Relaxed structures: P-3m1 ZrSe2(0001) on P-3m1 ZrS2(0001)

1 cell of ZrSe2(0001) on 1 of ZrS2(0001), with [1-210] along [11-20]; the film is strained by −3.1% and −3.1% in the plane and +3.3% along its normal. The learned potential PET-MAD placed the film on the substrate, for up to three pairs of terminations. DFT then relaxed up to 6 Å on each side of the interface, with the rest of the substrate held and the rest of the film rigid, and the same atoms of each slab alone.

The strained slab of P-3m1 ZrSe2(0001) alone (8 Se and 4 Zr atoms), relaxed in r2SCAN+rVV10:
12
Lattice="3.6779 0 0 -1.8389 3.1851 0 0 0 35.84" pbc="T T F"
Se 1.762 1.033 6.854
Zr 1.761 3.151 8.473
Se -0.076 2.096 10.087
Se 1.759 1.032 13.098
Zr 1.759 3.155 14.722
Se -0.08 2.094 16.345
Se 1.759 1.032 19.497
Zr 1.759 3.155 21.121
Se -0.08 2.094 22.744
Se 1.756 1.031 25.756
Zr 1.764 3.144 27.368
Se -0.08 2.092 28.986
